Relaxed structures from a DFT study of these cases:
- MoOCl4 adsorbed on a full inhibitor layer of butanal (bound by butanal → C4H7O* + ½ H2; 4.0 per nm²) on bare W(110)
- the reaction [C4H7O]* + MoOCl4 → Cl* + [C4H7O]MoOCl3* at a full inhibitor layer of butanal (bound by butanal → C4H7O* + ½ H2; 4.0 per nm²) on bare W(110)
- the reaction MoOCl4 → MoOCl3* + Cl* at a full inhibitor layer of butanal (bound by butanal → C4H7O* + ½ H2; 4.0 per nm²) on bare W(110)
- MoOCl4 adsorbed on a full inhibitor layer of butanal (bound by butanal → C4H7O* + ½ H2; 4.0 per nm²), less one molecule per cell, on bare W(110)
- the reaction MoOCl4 → MoOCl3* + Cl* at a full inhibitor layer of butanal (bound by butanal → C4H7O* + ½ H2; 4.0 per nm²), less one molecule per cell, on bare W(110)

They can include metastable forms and reference structures, such as a clean host or a free molecule. Learned potentials proposed many of the starting structures, and made any amorphous part.

A slab (C24Cl4H42MoO7W84), relaxed in r2SCAN+rVV10 with the first 42 atoms held:
162
Lattice="12.9382 0 0 -5.9863 11.47 0 0 0 27.5" pbc="T T F"
W 3.862 0.273 6
W 11.586 0.819 6
W 6.373 1.365 6
W 1.159 1.912 6
W 8.883 2.458 6
W 3.669 3.004 6
W -1.545 3.55 6
W 6.179 4.096 6
W 0.965 4.643 6
W 8.69 5.189 6
W 3.476 5.735 6
W -1.738 6.281 6
W 5.986 6.827 6
W 0.772 7.374 6
W 8.497 7.92 6
W 3.283 8.466 6
W -1.931 9.012 6
W 5.793 9.558 6
W 0.579 10.104 6
W -4.635 10.651 6
W 3.09 11.197 6
W 0 0 8.235
W 7.724 0.546 8.235
W 2.51 1.092 8.235
W 10.235 1.639 8.235
W 5.021 2.185 8.235
W -0.193 2.731 8.235
W 7.531 3.277 8.235
W 2.317 3.823 8.235
W 10.042 4.37 8.235
W 4.828 4.916 8.235
W -0.386 5.462 8.235
W 7.338 6.008 8.235
W 2.124 6.554 8.235
W -3.09 7.101 8.235
W 4.635 7.647 8.235
W -0.579 8.193 8.235
W 7.145 8.739 8.235
W 1.931 9.285 8.235
W -3.283 9.832 8.235
W 4.441 10.378 8.235
W -0.772 10.924 8.235
W 8.687 5.181 10.401
W -1.923 9.027 10.407
W 3.863 0.286 10.507
W 11.581 0.835 10.483
W 6.363 1.35 10.457
W 1.162 1.899 10.479
W 8.894 2.469 10.475
W 3.656 2.999 10.515
W -1.544 3.56 10.461
W 6.173 4.068 10.493
W 0.952 4.655 10.484
W 3.493 5.72 10.466
W -1.747 6.264 10.476
W 5.977 6.824 10.49
W 0.77 7.396 10.461
W 8.497 7.905 10.473
W 3.278 8.488 10.486
W 5.818 9.536 10.462
W 0.588 10.109 10.474
W -4.646 10.653 10.498
W 3.081 11.194 10.455
W -3.135 7.062 12.531
W 7.686 0.506 12.629
W 10.227 1.607 12.596
W 7.587 3.303 12.555
W 2.234 3.812 12.604
W -0.422 5.471 12.638
W 4.612 7.637 12.629
W -0.618 8.211 12.589
W -3.3 9.798 12.602
W 6.94 11.463 12.645
W 7.294 5.951 12.664
W 2.183 6.645 12.7
W 1.91 9.277 12.691
W 4.52 10.414 12.682
W -0.774 10.822 12.669
W 2.472 1.091 12.842
W 4.945 2.12 12.802
W -0.22 2.803 12.762
W 10.009 4.383 12.799
W 4.812 4.92 12.798
W 7.147 8.694 12.805
O 3.39 4.424 14.287
O -0.322 7.072 14.267
O 1.199 0.338 14.383
O 5.794 8.118 14.357
C 3.587 11.444 14.435
Cl 6.871 2.027 14.489
C -1.291 4.135 14.547
C 1.007 7.53 14.495
O 2.217 10.962 14.502
C 4.293 3.418 14.577
C 6.754 7.149 14.603
C -4.236 9.432 14.603
C -3.819 10.831 14.605
H 2.628 2.198 14.728
O 10.264 4.315 14.716
C 6.337 5.748 14.687
C 3.741 2.071 14.783
H 5.235 5.77 14.836
H 7.613 9.424 14.831
H 9.648 0.992 14.866
C -0.726 2.82 14.909
C 1.932 6.492 14.9
C 4.568 10.499 14.921
H -0.747 4.99 14.972
H 1.421 5.552 15.105
H 1.038 8.457 15.071
H 4.117 9.527 15.124
H 11.38 2.165 15.183
H -3.549 7.465 15.213
Cl -0.579 10.456 15.189
H 4.996 3.72 15.35
H 7.436 7.455 15.386
H -2.379 8.737 15.418
H -3.097 11.129 15.353
C -3.44 8.515 15.533
H 6.599 10.702 15.658
H 1.102 3.531 15.794
H 7.016 3.978 15.78
H 8.109 5.311 15.806
C 7.044 5.06 15.859
H 3.821 6.177 15.854
H 3.281 7.84 15.895
C 0.288 2.836 16.037
C 2.939 6.806 15.979
C 5.577 10.877 15.989
H 0.742 1.845 16.109
H 11.503 0.479 16.19
C 4.107 1.602 16.197
H 5.188 1.665 16.314
H 3.873 0.562 16.4
Mo 1.375 10.915 16.497
C -3.824 8.664 17.004
O 2.059 9.498 17.003
Cl 8.694 1.251 17.149
H 3.564 3.524 17.098
H 5.393 9.026 17.103
C 6.458 5.476 17.207
H 8.047 8.488 17.166
C 3.467 2.453 17.295
H -0.785 4.223 17.324
H 5.424 5.134 17.312
H 6.455 6.562 17.332
C 5.354 10.105 17.287
H 2.407 2.233 17.407
C -0.346 3.223 17.372
C 2.357 6.544 17.367
H -3.6 9.674 17.357
H 2.117 5.483 17.484
H 1.442 7.116 17.527
H -1.146 2.527 17.638
H -3.265 7.964 17.626
H 4.386 10.333 17.732
H 7.034 5.042 18.026
H 6.13 10.353 18.015
H 3.066 6.824 18.149
H 3.958 2.237 18.245
H 0.388 3.22 18.18
Cl -0.018 11.398 18.311

A slab (C24Cl4H42MoO7W84), relaxed in r2SCAN+rVV10 with the first 42 atoms held:
162
Lattice="12.9382 0 0 -5.9863 11.47 0 0 0 27.5" pbc="T T F"
W 3.862 0.273 6
W 11.586 0.819 6
W 6.373 1.365 6
W 1.159 1.912 6
W 8.883 2.458 6
W 3.669 3.004 6
W -1.545 3.55 6
W 6.179 4.096 6
W 0.965 4.643 6
W 8.69 5.189 6
W 3.476 5.735 6
W -1.738 6.281 6
W 5.986 6.827 6
W 0.772 7.374 6
W 8.497 7.92 6
W 3.283 8.466 6
W -1.931 9.012 6
W 5.793 9.558 6
W 0.579 10.104 6
W -4.635 10.651 6
W 3.09 11.197 6
W 0 0 8.235
W 7.724 0.546 8.235
W 2.51 1.092 8.235
W 10.235 1.639 8.235
W 5.021 2.185 8.235
W -0.193 2.731 8.235
W 7.531 3.277 8.235
W 2.317 3.823 8.235
W 10.042 4.37 8.235
W 4.828 4.916 8.235
W -0.386 5.462 8.235
W 7.338 6.008 8.235
W 2.124 6.554 8.235
W -3.09 7.101 8.235
W 4.635 7.647 8.235
W -0.579 8.193 8.235
W 7.145 8.739 8.235
W 1.931 9.285 8.235
W -3.283 9.832 8.235
W 4.441 10.378 8.235
W -0.772 10.924 8.235
W 8.687 5.181 10.401
W -1.922 9.027 10.407
W 3.863 0.286 10.507
W 11.582 0.834 10.482
W 6.362 1.35 10.457
W 1.163 1.899 10.479
W 8.894 2.469 10.474
W 3.656 2.999 10.514
W -1.543 3.56 10.46
W 6.173 4.068 10.494
W 0.952 4.654 10.485
W 3.493 5.72 10.466
W -1.747 6.264 10.476
W 5.978 6.823 10.49
W 0.77 7.396 10.461
W 8.497 7.905 10.473
W 3.278 8.488 10.486
W 5.818 9.537 10.462
W 0.588 10.11 10.474
W -4.645 10.653 10.499
W 3.081 11.195 10.455
W -3.135 7.062 12.531
W 7.685 0.507 12.629
W 10.226 1.609 12.594
W 7.588 3.302 12.553
W 2.235 3.811 12.604
W -0.423 5.469 12.638
W 4.612 7.637 12.628
W -0.615 8.209 12.588
W -3.302 9.798 12.603
W 6.939 11.464 12.645
W 7.294 5.952 12.665
W 2.182 6.646 12.699
W 1.91 9.276 12.692
W 4.521 10.414 12.683
W -0.774 10.821 12.669
W 2.474 1.089 12.841
W 4.944 2.12 12.804
W -0.22 2.802 12.761
W 10.009 4.383 12.798
W 4.811 4.92 12.798
W 7.148 8.695 12.806
O 3.391 4.423 14.287
O -0.324 7.068 14.267
O 1.2 0.343 14.381
O 5.793 8.119 14.355
C 3.587 11.448 14.43
Cl 6.873 2.025 14.49
C -1.291 4.131 14.549
C 1.005 7.526 14.498
O 2.219 10.96 14.501
C 4.296 3.418 14.578
C 6.755 7.152 14.603
C -4.239 9.437 14.607
C -3.817 10.836 14.603
H 2.631 2.197 14.735
O 10.264 4.31 14.716
C 6.34 5.751 14.688
C 3.743 2.071 14.787
H 5.238 5.771 14.839
H 7.612 9.432 14.841
H 9.644 0.997 14.861
C -0.725 2.815 14.909
C 1.929 6.487 14.902
C 4.574 10.509 14.919
H -0.747 4.986 14.973
H 1.418 5.547 15.105
H 1.034 8.453 15.073
H 4.128 9.533 15.112
H 11.382 2.159 15.184
H -3.551 7.469 15.214
Cl -0.58 10.456 15.185
H 4.999 3.722 15.351
H 7.435 7.46 15.388
H -2.376 8.738 15.402
H -3.096 11.134 15.351
C -3.435 8.52 15.53
H 6.6 10.791 15.658
H 1.108 3.519 15.789
H 7.02 3.979 15.775
H 8.115 5.311 15.801
H 3.82 6.167 15.849
C 7.05 5.061 15.857
H 3.285 7.832 15.895
C 0.29 2.833 16.037
C 2.94 6.798 15.978
C 5.571 10.89 15.999
H 0.736 1.839 16.117
C 4.112 1.601 16.2
H 11.436 0.476 16.253
H 5.194 1.66 16.316
H 3.874 0.562 16.402
Mo 1.376 10.907 16.494
C -3.8 8.674 17.005
H 5.481 8.982 17.022
O 2.058 9.487 16.996
H 3.593 3.524 17.111
Cl 8.697 1.239 17.155
C 6.47 5.474 17.208
H 8.076 8.487 17.184
C 3.477 2.454 17.298
H -0.768 4.241 17.314
H 5.431 5.148 17.31
H 6.484 6.559 17.343
H -3.582 9.688 17.349
C 5.39 10.046 17.258
H 2.412 2.25 17.399
C -0.341 3.236 17.368
C 2.362 6.534 17.367
H 2.115 5.474 17.481
H 1.453 7.112 17.534
H -1.15 2.552 17.638
H -3.223 7.984 17.623
H 4.411 10.205 17.71
H 7.039 5.024 18.023
H 6.152 10.297 18
H 3.077 6.804 18.148
H 0.392 3.23 18.178
H 3.955 2.223 18.251
Cl -0.017 11.385 18.31

A slab (C24Cl4H42MoO7W84, net moment 0.9 μB), relaxed in r2SCAN+rVV10 with the first 42 atoms held:
162
Lattice="12.9382 0 0 -5.9863 11.47 0 0 0 27.5" pbc="T T F"
W 3.862 0.273 6
W 11.586 0.819 6
W 6.373 1.365 6
W 1.159 1.912 6
W 8.883 2.458 6
W 3.669 3.004 6
W -1.545 3.55 6
W 6.179 4.096 6
W 0.965 4.643 6
W 8.69 5.189 6
W 3.476 5.735 6
W -1.738 6.281 6
W 5.986 6.827 6
W 0.772 7.374 6
W 8.497 7.92 6
W 3.283 8.466 6
W -1.931 9.012 6
W 5.793 9.558 6
W 0.579 10.104 6
W -4.635 10.651 6
W 3.09 11.197 6
W 0 0 8.235
W 7.724 0.546 8.235
W 2.51 1.092 8.235
W 10.235 1.639 8.235
W 5.021 2.185 8.235
W -0.193 2.731 8.235
W 7.531 3.277 8.235
W 2.317 3.823 8.235
W 10.042 4.37 8.235
W 4.828 4.916 8.235
W -0.386 5.462 8.235
W 7.338 6.008 8.235
W 2.124 6.554 8.235
W -3.09 7.101 8.235
W 4.635 7.647 8.235
W -0.579 8.193 8.235
W 7.145 8.739 8.235
W 1.931 9.285 8.235
W -3.283 9.832 8.235
W 4.441 10.378 8.235
W -0.772 10.924 8.235
W 8.687 5.182 10.402
W -1.924 9.027 10.405
W 3.865 0.285 10.508
W 11.582 0.834 10.483
W 6.364 1.35 10.458
W 1.163 1.899 10.48
W 8.894 2.469 10.474
W 3.657 2.998 10.516
W -1.543 3.56 10.46
W 6.174 4.069 10.494
W 0.952 4.653 10.484
W 3.494 5.719 10.465
W -1.747 6.263 10.476
W 5.977 6.824 10.491
W 0.769 7.395 10.459
W 8.497 7.906 10.473
W 3.278 8.488 10.485
W 5.816 9.538 10.464
W 0.587 10.109 10.472
W -4.645 10.653 10.5
W 3.081 11.195 10.455
W -3.134 7.062 12.532
W 7.687 0.501 12.631
W 10.227 1.613 12.59
W 7.589 3.305 12.554
W 2.236 3.813 12.605
W -0.422 5.47 12.638
W 4.612 7.638 12.629
W -0.622 8.207 12.586
W -3.3 9.799 12.606
W 6.938 11.464 12.645
W 7.294 5.953 12.666
W 2.183 6.638 12.698
W 1.909 9.266 12.677
W 4.514 10.416 12.692
W -0.769 10.821 12.665
W 2.476 1.087 12.845
W 4.944 2.122 12.806
W -0.217 2.802 12.764
W 10.011 4.383 12.801
W 4.811 4.921 12.799
W 7.147 8.698 12.806
O 3.391 4.427 14.291
O -0.317 7.082 14.269
C 9.588 0.001 14.446
O 1.199 0.345 14.385
O 5.793 8.122 14.358
Cl 6.869 2.04 14.493
C -1.286 4.139 14.548
C 1.014 7.538 14.487
C 4.295 3.421 14.579
C 6.756 7.156 14.602
C -4.233 9.44 14.607
C -3.816 10.84 14.605
O 2.225 11.017 14.55
H 2.631 2.201 14.738
O 10.269 4.312 14.72
C 6.342 5.754 14.689
H 9.69 1.03 14.848
C 3.743 2.074 14.789
H 5.239 5.772 14.839
H 7.618 9.43 14.838
C -0.708 2.83 14.913
C 1.936 6.499 14.899
C 4.58 10.523 14.929
H -0.746 5 14.966
H 1.421 5.564 15.114
H 1.048 8.468 15.058
H 4.129 9.549 15.121
H 11.405 2.168 15.193
H -3.543 7.475 15.22
Cl -0.55 10.469 15.203
H 5 3.725 15.35
H 7.437 7.463 15.387
H -2.372 8.746 15.412
H -3.097 11.138 15.355
C -3.432 8.526 15.535
H 6.614 10.739 15.661
H 1.123 3.549 15.788
H 7.026 3.987 15.783
H 8.114 5.324 15.808
C 7.05 5.069 15.862
H 3.823 6.184 15.857
H 3.296 7.85 15.875
C 0.309 2.858 16.039
C 2.945 6.82 15.974
C 5.592 10.889 16.001
H 0.761 1.867 16.119
H 11.503 0.486 16.228
C 4.111 1.607 16.204
H 5.193 1.668 16.316
H 3.872 0.569 16.407
Mo 1.401 10.955 16.513
C -3.807 8.68 17.008
O 2.108 9.543 17.005
H 3.58 3.533 17.102
H 5.427 9.011 17.07
Cl 8.718 1.268 17.177
C 6.464 5.485 17.21
H 8.067 8.494 17.178
C 3.477 2.463 17.301
H -0.763 4.257 17.313
H 5.43 5.144 17.313
H 6.461 6.571 17.336
C 5.388 10.083 17.282
H 2.416 2.248 17.414
C -0.321 3.259 17.371
C 2.362 6.58 17.365
H -3.592 9.694 17.354
H 2.114 5.523 17.496
H 1.45 7.16 17.518
H -1.119 2.565 17.648
H -3.237 7.988 17.63
H 4.425 10.296 17.745
H 7.039 5.05 18.03
H 6.171 10.315 18.009
H 3.073 6.864 18.145
H 0.416 3.268 18.178
H 3.966 2.248 18.253
Cl -0.005 11.39 18.313

A slab (C20Cl4H35MoO6W84), relaxed in r2SCAN+rVV10 with the first 42 atoms held:
150
Lattice="12.9382 0 0 -5.9863 11.47 0 0 0 25" pbc="T T F"
W 3.862 0.273 6
W 11.586 0.819 6
W 6.373 1.365 6
W 1.159 1.912 6
W 8.883 2.458 6
W 3.669 3.004 6
W -1.545 3.55 6
W 6.179 4.096 6
W 0.965 4.643 6
W 8.69 5.189 6
W 3.476 5.735 6
W -1.738 6.281 6
W 5.986 6.827 6
W 0.772 7.374 6
W 8.497 7.92 6
W 3.283 8.466 6
W -1.931 9.012 6
W 5.793 9.558 6
W 0.579 10.104 6
W -4.635 10.651 6
W 3.09 11.197 6
W 0 0 8.235
W 7.724 0.546 8.235
W 2.51 1.092 8.235
W 10.235 1.639 8.235
W 5.021 2.185 8.235
W -0.193 2.731 8.235
W 7.531 3.277 8.235
W 2.317 3.823 8.235
W 10.042 4.37 8.235
W 4.828 4.916 8.235
W -0.386 5.462 8.235
W 7.338 6.008 8.235
W 2.124 6.554 8.235
W -3.09 7.101 8.235
W 4.635 7.647 8.235
W -0.579 8.193 8.235
W 7.145 8.739 8.235
W 1.931 9.285 8.235
W -3.283 9.832 8.235
W 4.441 10.378 8.235
W -0.772 10.924 8.235
W 6.373 1.354 10.406
W -1.54 3.551 10.446
W 8.709 5.202 10.426
W 0.765 7.372 10.445
W 3.081 11.201 10.449
W 3.858 0.256 10.483
W 11.602 0.82 10.483
W 1.18 1.905 10.464
W 8.88 2.463 10.472
W 3.668 3.02 10.493
W 6.189 4.09 10.482
W 0.963 4.643 10.477
W 3.489 5.728 10.493
W -1.749 6.275 10.478
W 5.964 6.818 10.5
W 8.488 7.925 10.485
W 3.267 8.47 10.481
W -1.967 8.993 10.46
W 5.791 9.543 10.472
W 0.569 10.109 10.47
W -4.649 10.652 10.489
W 10.243 1.622 12.563
W 5.023 2.173 12.613
W 7.537 3.262 12.569
W 2.291 3.832 12.645
W -0.385 5.405 12.566
W 7.329 5.965 12.608
W 1.895 9.271 12.59
W -0.778 10.903 12.573
W 6.935 11.461 12.627
W 2.532 1.097 12.679
W -3.067 7.081 12.744
W 4.578 7.651 12.673
W -0.596 8.171 12.675
W 7.074 8.769 12.694
W -3.312 9.83 12.725
W 4.385 10.402 12.73
W 7.693 0.531 12.759
W -0.177 2.7 12.782
W 10.028 4.327 12.756
W 4.822 4.899 12.836
W 2.097 6.597 12.77
O 5.952 8.068 14.322
C -1.177 4.182 14.449
O 3.501 4.21 14.379
C 9.469 0.402 14.451
C 1.035 8.001 14.532
C 4.023 1.801 14.587
C 4.412 3.201 14.641
C 6.882 7.076 14.616
O 8.106 0.54 14.682
H 10.006 1.37 14.686
O 10.391 4.286 14.669
H -0.66 5.15 14.712
C 6.415 5.701 14.656
O -2.783 7.121 14.694
O -0.371 7.993 14.669
H 2.918 1.666 14.77
H 5.316 5.718 14.865
H 1.454 8.983 14.857
C 4.186 10.67 14.918
C -0.489 2.988 14.963
C 1.813 6.828 14.962
Cl -3.299 9.881 15.177
H -1.106 11.37 15.231
H 7.179 3.753 15.263
H 7.639 7.401 15.327
H 12.074 0.121 15.354
H 5.923 1.291 15.415
H 11.709 2.316 15.4
H 5.117 3.48 15.419
H 1.546 3.598 15.44
H 1.16 6.054 15.369
H 3.477 9.973 15.371
C 4.887 0.959 15.528
H 3.674 7.812 15.451
C 7.201 4.802 15.608
H 8.254 5.096 15.569
H 5.966 9.906 15.824
C 5.409 10.845 15.799
C 0.664 3.188 15.938
C 2.988 7.08 15.895
H 1.272 1.092 15.985
H 3.55 6.145 15.977
Mo -2.047 7.853 16.16
C 1.009 1.904 16.671
H 0.366 3.938 16.68
C 4.469 1.085 16.991
C 6.7 4.898 17.048
H 5.656 4.586 17.139
H 3.546 0.54 17.188
H 10.541 0.771 17.241
Cl -1.075 6.026 17.16
H 2.059 8.513 17.244
Cl -0.703 9.39 17.249
C 5.028 11.255 17.221
H 0.154 1.566 17.258
H 4.312 2.135 17.253
C 2.568 7.547 17.286
H 1.842 2.056 17.356
H 6.773 5.927 17.404
H 5.241 0.684 17.645
Cl -3.802 7.755 17.643
H 4.316 10.539 17.639
H 7.301 4.273 17.71
H 1.875 6.839 17.745
H 3.438 7.65 17.939
H 5.9 11.279 17.876

A slab (C20Cl4H35MoO6W84), relaxed in r2SCAN+rVV10 with the first 42 atoms held:
150
Lattice="12.9382 0 0 -5.9863 11.47 0 0 0 25" pbc="T T F"
W 3.862 0.273 6
W 11.586 0.819 6
W 6.373 1.365 6
W 1.159 1.912 6
W 8.883 2.458 6
W 3.669 3.004 6
W -1.545 3.55 6
W 6.179 4.096 6
W 0.965 4.643 6
W 8.69 5.189 6
W 3.476 5.735 6
W -1.738 6.281 6
W 5.986 6.827 6
W 0.772 7.374 6
W 8.497 7.92 6
W 3.283 8.466 6
W -1.931 9.012 6
W 5.793 9.558 6
W 0.579 10.104 6
W -4.635 10.651 6
W 3.09 11.197 6
W 0 0 8.235
W 7.724 0.546 8.235
W 2.51 1.092 8.235
W 10.235 1.639 8.235
W 5.021 2.185 8.235
W -0.193 2.731 8.235
W 7.531 3.277 8.235
W 2.317 3.823 8.235
W 10.042 4.37 8.235
W 4.828 4.916 8.235
W -0.386 5.462 8.235
W 7.338 6.008 8.235
W 2.124 6.554 8.235
W -3.09 7.101 8.235
W 4.635 7.647 8.235
W -0.579 8.193 8.235
W 7.145 8.739 8.235
W 1.931 9.285 8.235
W -3.283 9.832 8.235
W 4.441 10.378 8.235
W -0.772 10.924 8.235
W 6.378 1.359 10.405
W 1.183 1.909 10.44
W 8.714 5.205 10.418
W 3.857 0.253 10.472
W 11.59 0.831 10.508
W 8.893 2.457 10.476
W 3.669 3.021 10.48
W -1.541 3.559 10.483
W 6.191 4.089 10.47
W 0.956 4.669 10.508
W 3.496 5.727 10.473
W -1.725 6.279 10.482
W 5.969 6.824 10.48
W 0.762 7.38 10.483
W 8.49 7.929 10.473
W 3.263 8.481 10.512
W -1.959 8.996 10.459
W 5.8 9.554 10.468
W 0.574 10.098 10.479
W -4.646 10.651 10.49
W 3.078 11.2 10.479
W 12.926 0.008 12.64
W 7.67 0.581 12.629
W 2.542 1.084 12.642
W 5.051 2.157 12.607
W 7.509 3.248 12.571
W 2.31 3.807 12.63
W 10.019 4.378 12.623
W 7.315 5.966 12.583
W 4.602 7.622 12.647
W -0.596 8.209 12.642
W -0.823 10.866 12.571
W 10.16 1.62 12.695
W -0.092 2.747 12.713
W -0.416 5.401 12.717
W -3.099 7.045 12.69
W 7.076 8.759 12.697
W 1.863 9.279 12.723
W -3.328 9.823 12.742
W 4.474 10.455 12.716
W 4.821 4.908 12.798
W 2.174 6.632 12.753
O 10.358 3.162 14.262
O 5.946 8.066 14.329
O 2.036 10.845 14.289
O 3.532 4.14 14.353
O -0.334 7.141 14.408
C 3.99 1.726 14.542
C -1.222 3.527 14.538
C 4.41 3.109 14.633
C 6.438 5.69 14.633
C 6.88 7.076 14.598
C 1.048 7.525 14.567
C 3.356 11.306 14.562
H 2.864 1.63 14.651
O -2.953 6.826 14.66
H 5.34 5.681 14.842
C -0.411 2.359 14.891
C 4.285 10.256 14.929
C 1.92 6.424 14.95
H 9.346 0.768 15.138
H 11.884 1.514 15.126
H 1.145 8.466 15.119
H 7.188 3.741 15.236
H -1.15 4.407 15.187
H 1.343 5.542 15.229
H 3.762 9.339 15.19
Cl -3.518 9.697 15.154
H -1.279 11.247 15.172
H 7.649 7.398 15.299
H 5.115 3.367 15.419
H 6.404 10.523 15.395
C 4.71 0.817 15.527
H 8.282 5.076 15.526
H 5.763 1.117 15.561
C 7.227 4.79 15.58
H 3.614 7.566 15.647
H 1.276 3.414 15.733
H 1.37 1.668 15.827
C 0.683 2.513 15.926
H 3.705 5.848 15.943
C 5.423 10.57 15.891
C 3.022 6.7 15.953
Mo -2.071 7.673 15.958
H 11.297 0.127 16.252
Cl -0.53 9.253 16.701
H 5.575 8.597 16.778
H 3.089 0.46 16.929
C 4.095 0.884 16.923
C 6.746 4.891 17.027
H 5.697 4.599 17.127
Cl -1.065 5.92 17.088
C 5.435 9.632 17.094
H 4.029 1.923 17.259
C 0.133 2.524 17.351
H 6.844 5.918 17.385
C 2.5 6.896 17.375
H 1.81 7.74 17.437
H -0.598 3.321 17.492
H 4.693 0.326 17.642
H -0.351 1.573 17.585
H 4.491 9.693 17.642
H 7.342 4.254 17.682
H 1.959 6.011 17.715
Cl -3.624 7.798 17.656
H 6.248 9.885 17.778
H 0.939 2.673 18.074
H 3.328 7.078 18.063

A slab (C20H35O5W84), relaxed in r2SCAN+rVV10 with the first 42 atoms held:
144
Lattice="12.9382 0 0 -5.9863 11.47 0 0 0 25" pbc="T T F"
W 3.862 0.273 6
W 11.586 0.819 6
W 6.373 1.365 6
W 1.159 1.912 6
W 8.883 2.458 6
W 3.669 3.004 6
W -1.545 3.55 6
W 6.179 4.096 6
W 0.965 4.643 6
W 8.69 5.189 6
W 3.476 5.735 6
W -1.738 6.281 6
W 5.986 6.827 6
W 0.772 7.374 6
W 8.497 7.92 6
W 3.283 8.466 6
W -1.931 9.012 6
W 5.793 9.558 6
W 0.579 10.104 6
W -4.635 10.651 6
W 3.09 11.197 6
W 0 0 8.235
W 7.724 0.546 8.235
W 2.51 1.092 8.235
W 10.235 1.639 8.235
W 5.021 2.185 8.235
W -0.193 2.731 8.235
W 7.531 3.277 8.235
W 2.317 3.823 8.235
W 10.042 4.37 8.235
W 4.828 4.916 8.235
W -0.386 5.462 8.235
W 7.338 6.008 8.235
W 2.124 6.554 8.235
W -3.09 7.101 8.235
W 4.635 7.647 8.235
W -0.579 8.193 8.235
W 7.145 8.739 8.235
W 1.931 9.285 8.235
W -3.283 9.832 8.235
W 4.441 10.378 8.235
W -0.772 10.924 8.235
W 6.381 1.354 10.412
W 1.179 1.914 10.448
W 8.701 5.185 10.41
W -1.945 9.024 10.44
W 3.864 0.269 10.464
W 11.59 0.837 10.517
W 8.894 2.453 10.481
W 3.66 3.023 10.482
W -1.542 3.558 10.486
W 6.184 4.089 10.475
W 0.951 4.667 10.514
W 3.492 5.727 10.472
W -1.733 6.282 10.487
W 5.973 6.824 10.482
W 0.761 7.383 10.491
W 8.496 7.905 10.469
W 3.267 8.48 10.516
W 5.808 9.55 10.471
W 0.581 10.099 10.492
W -4.65 10.652 10.479
W 3.084 11.2 10.485
W 7.686 0.574 12.632
W 2.527 1.058 12.639
W 5.061 2.161 12.604
W 7.508 3.235 12.58
W 10 4.414 12.625
W 7.326 5.951 12.613
W -3.129 7.105 12.581
W 4.616 7.614 12.65
W -3.33 9.812 12.616
W -0.841 10.876 12.6
W 10.183 1.63 12.707
W -0.084 2.755 12.747
W 2.332 3.806 12.655
W -0.442 5.431 12.726
W -0.644 8.228 12.656
W 7.119 8.737 12.724
W 1.869 9.271 12.727
W 4.491 10.455 12.717
W -5.969 11.458 12.652
W 4.83 4.923 12.769
W 2.204 6.621 12.761
O 10.383 3.211 14.27
O -0.285 7.011 14.291
O 2.025 10.85 14.314
O 3.618 3.989 14.361
O 5.96 8.07 14.354
C 3.958 1.554 14.514
C -1.203 3.634 14.523
C 1.049 7.479 14.544
H 2.82 1.495 14.618
C 6.421 5.678 14.647
C 6.887 7.065 14.608
C 3.353 11.303 14.557
C 4.439 2.908 14.67
H -1.08 11.045 14.787
C -0.362 2.507 14.94
H 5.326 5.676 14.855
C 1.939 6.387 14.945
C 4.288 10.253 14.924
H 9.361 0.768 15.131
H -1.169 4.551 15.124
H 1.054 8.396 15.145
H 11.957 1.663 15.235
H 1.358 5.51 15.233
H 3.769 9.335 15.192
H 7.149 3.727 15.263
H 7.645 7.372 15.328
C 4.636 0.494 15.37
H 6.401 10.465 15.409
H 5.14 3.134 15.468
H 1.454 3.498 15.586
C 7.187 4.774 15.608
H 8.246 5.047 15.565
H 3.677 7.476 15.635
H 5.592 0.885 15.733
C 0.745 2.746 15.945
C 5.419 10.58 15.888
H 1.319 1.817 16.036
H 3.648 5.775 16.033
C 3.02 6.668 15.967
H -3.143 11.024 16.123
H 11.332 0.162 16.188
C 3.759 0.005 16.516
H 5.479 8.653 16.871
C 6.676 4.872 17.045
H 5.624 4.585 17.115
C 5.37 9.706 17.139
H -1.708 10.726 17.116
H 3.48 0.838 17.166
C 0.217 3.146 17.322
H -0.322 4.096 17.28
H 1.862 7.903 17.337
H 6.759 5.898 17.411
C 2.458 6.988 17.352
H -0.472 2.392 17.711
H 7.249 4.226 17.714
H 1.815 6.178 17.705
H 4.416 9.823 17.659
H 6.172 9.966 17.834
H 1.034 3.259 18.039
H 3.262 7.126 18.079
